Relaxed structures from a DFT study of the aqueous half-reaction [MoOF3(OH)(H2O)]⁻ + e⁻ ⇌ [MoF3(OH)3]²⁻

They can include metastable forms and fragments. Learned potentials proposed many of the starting structures.

A dissolved species (3 F, 3 H, 1 Mo and 3 O atoms, charge -2, triplet), relaxed in B3LYP-D4 in a continuum of water:
10
pbc="F F F"
Mo 0.068 0.279 0.09
F 1.88 1.148 -0.237
F -0.591 1.958 1.031
F 0.692 -1.416 -0.845
O -0.468 1.082 -1.665
O 0.849 -0.36 1.819
O -1.694 -0.548 0.416
H -0.272 0.522 -2.432
H -1.771 -1.453 0.072
H 1.307 -1.212 1.753

A dissolved species (3 F, 3 H, 1 Mo and 3 O atoms, charge -2, triplet), relaxed in B3LYP-D4 in a continuum of water:
10
pbc="F F F"
Mo 0.108 -0.036 0.142
F 0.875 0.978 -1.446
F 1.9 0.056 1.105
F -0.692 -1.053 1.712
O -0.307 1.69 1.067
O -1.641 -0.136 -0.765
O 0.791 -1.741 -0.654
H -0.012 2.479 0.585
H -1.653 0.289 -1.638
H 0.631 -2.526 -0.108

A dissolved species (3 F, 3 H, 1 Mo and 3 O atoms, charge -2, triplet), relaxed in B3LYP-D4 in a continuum of water:
10
pbc="F F F"
Mo 0.367 0.096 0.265
F -0.415 0.705 2.021
F 1.103 -1.405 1.4
F 2.085 1.175 0.615
O 1.218 -0.689 -1.321
O -0.377 1.695 -0.605
O -1.334 -0.987 -0.151
H -1.284 1.575 -0.93
H 0.657 -1.31 -1.812
H -2.021 -0.856 0.519

A dissolved species (3 F, 3 H, 1 Mo and 3 O atoms, charge -2, triplet), relaxed in B3LYP-D4 in a continuum of water:
10
pbc="F F F"
Mo 0.182 0.004 0.502
F 0.503 1.374 2.007
F -0.542 -1.309 1.853
F 1.932 -0.896 0.947
O 1.118 1.217 -0.729
O -0.137 -1.372 -0.995
O -1.618 0.759 0.271
H 1.203 0.879 -1.635
H -0.492 -0.98 -1.806
H -2.149 0.323 -0.415

A dissolved species (3 F, 3 H, 1 Mo and 3 O atoms, charge -2, triplet), relaxed in B3LYP-D4 in a continuum of water:
10
pbc="F F F"
Mo -0.033 0.365 -0.185
F -1.822 1.304 -0.574
F 0.791 1.152 -1.845
F 0.643 2.071 0.661
O -0.687 -1.161 -1.239
O -0.713 -0.223 1.562
O 1.752 -0.59 0.187
H 1.724 -1.129 0.991
H -0.043 -1.884 -1.317
H -1.61 0.095 1.759

A dissolved species (3 F, 3 H, 1 Mo and 3 O atoms, charge -2, triplet), relaxed in B3LYP-D4 in a continuum of water:
10
pbc="F F F"
Mo 0.079 -0.067 0.31
F 0.137 1.023 2.056
F -0.206 -1.756 1.379
F 2.022 -0.559 0.536
O -1.863 0.211 0.227
O 0.625 1.554 -0.665
O -0.044 -1.109 -1.46
H -2.29 -0.184 -0.55
H 0.721 2.325 -0.083
H 0.819 -1.439 -1.751

A dissolved species (3 F, 1 H, 1 Mo and 2 O atoms, charge -2, singlet), relaxed in B3LYP-D4 in a continuum of water:
7
pbc="F F F"
Mo -0.224 0.41 0.074
F -2.056 -0.225 0.646
F 0.403 -0.622 1.747
F -1.15 0.51 -1.772
O 0.329 2.012 0.319
O 1.087 -0.804 -0.839
H 1.611 -1.282 -0.173

A dissolved species (3 F, 3 H, 1 Mo and 3 O atoms, charge -2, singlet), relaxed in B3LYP-D4 in a continuum of water:
10
pbc="F F F"
Mo 0.221 0.07 -0.451
F 1.196 1.31 0.914
F -1.169 -0.775 -1.762
F -1.485 0.741 0.51
O -0.44 -1.589 1.133
O 1.538 -0.987 -0.803
O 0.342 1.659 -1.677
H -1.218 -1.127 1.494
H 0.846 2.367 -1.24
H 0.17 -1.67 1.883

A dissolved species (3 F, 3 H, 1 Mo and 3 O atoms, charge -2, triplet), relaxed in B3LYP-D4 in a continuum of water:
10
pbc="F F F"
Mo 0.21 0.014 0.483
F 0.52 1.364 2.007
F -0.53 -1.305 1.823
F 1.949 -0.902 0.918
O 1.159 1.249 -0.717
O -0.056 -1.341 -1.044
O -1.589 0.767 0.246
H 1.249 0.917 -1.625
H -0.786 -1.12 -1.641
H -2.128 0.358 -0.451

A dissolved species with 12 outer waters (3 F, 27 H, 1 Mo and 15 O atoms, charge -2, triplet), relaxed in B3LYP-D4 in a continuum of water:
46
pbc="F F F"
Mo 0.501 -0.503 0.6
F 1.403 0.823 1.931
F -0.277 -1.516 2.187
F 2.032 -1.787 0.87
O 1.461 0.4 -0.817
O -0.378 -1.859 -0.67
O -1.111 0.625 0.591
H 1.286 0.16 -1.76
H -1.273 -1.586 -0.948
H -1.849 0.267 0.047
O -0.177 -4.464 0.103
H -0.349 -3.516 -0.134
H 0.769 -4.558 -0.117
O 1.283 0.649 4.637
H 0.351 0.347 4.702
H 1.412 0.714 3.666
O -1.953 2.024 2.735
H -1.672 1.545 1.91
H -2.887 2.239 2.596
O 2.587 -3.83 -0.824
H 2.1 -3.527 -1.62
H 2.447 -3.097 -0.184
O -0.959 2.855 -1.078
H 0.003 3.071 -1.114
H -1.004 2.135 -0.407
O -1.384 -0.235 4.278
H -1.026 -0.775 3.537
H -1.681 0.59 3.83
O 0.925 -0.035 -3.519
H 0.013 0.329 -3.474
H 0.835 -1.011 -3.444
O -2.801 -0.493 -1.354
H -2.502 0.099 -2.086
H -3.766 -0.54 -1.414
O -1.561 1.189 -3.12
H -2.012 1.65 -3.843
H -1.338 1.887 -2.445
O 0.875 -2.711 -2.805
H 0.311 -3.366 -3.242
H 0.354 -2.403 -1.995
O 1.811 3.101 -0.943
H 1.79 2.111 -0.902
H 1.839 3.364 0.004
O 1.616 3.463 1.819
H 1.538 2.481 1.907
H 2.419 3.694 2.309

A dissolved species with 12 outer waters (3 F, 27 H, 1 Mo and 15 O atoms, charge -2, triplet), relaxed in B3LYP-D4 in a continuum of water:
46
pbc="F F F"
Mo 0.008 -0.357 1.103
F 0.14 0.94 2.706
F -1.263 -1.522 2.173
F 1.379 -1.538 2.014
O 1.433 0.643 0.244
O -0.103 -1.666 -0.49
O -1.546 0.647 0.442
H 1.824 0.283 -0.586
H -0.168 -1.17 -1.329
H -2.141 0.18 -0.195
O -3.324 -0.561 -1.326
H -3.055 -1.507 -1.209
H -3.013 -0.325 -2.213
O -0.103 0.064 -2.873
H -0.494 0.022 -3.758
H -0.347 0.953 -2.51
O 1.698 -4.167 2.196
H 1.639 -3.183 2.133
H 2.103 -4.338 3.06
O 2.182 -2.892 -1.076
H 1.978 -3.606 -1.698
H 1.292 -2.512 -0.811
O -2.338 -3.044 -0.755
H -2.212 -3.663 -1.489
H -1.445 -2.6 -0.624
O -0.816 2.393 -1.604
H -0.047 2.866 -1.219
H -1.123 1.845 -0.846
O -1.124 -4.213 2.41
H -0.152 -4.331 2.351
H -1.235 -3.241 2.317
O -2.817 2.853 1.356
H -2.392 2.017 1.024
H -3.088 3.327 0.556
O -0.268 3.536 2.303
H -0.067 2.594 2.526
H -1.194 3.482 1.978
O 1.296 3.331 0.028
H 1.448 2.354 0.121
H 0.741 3.541 0.819
O 2.545 -0.34 -2.168
H 1.659 -0.208 -2.575
H 2.537 -1.281 -1.882
O 3.64 4.743 0.029
H 3.544 5.407 -0.67
H 2.786 4.242 0.018
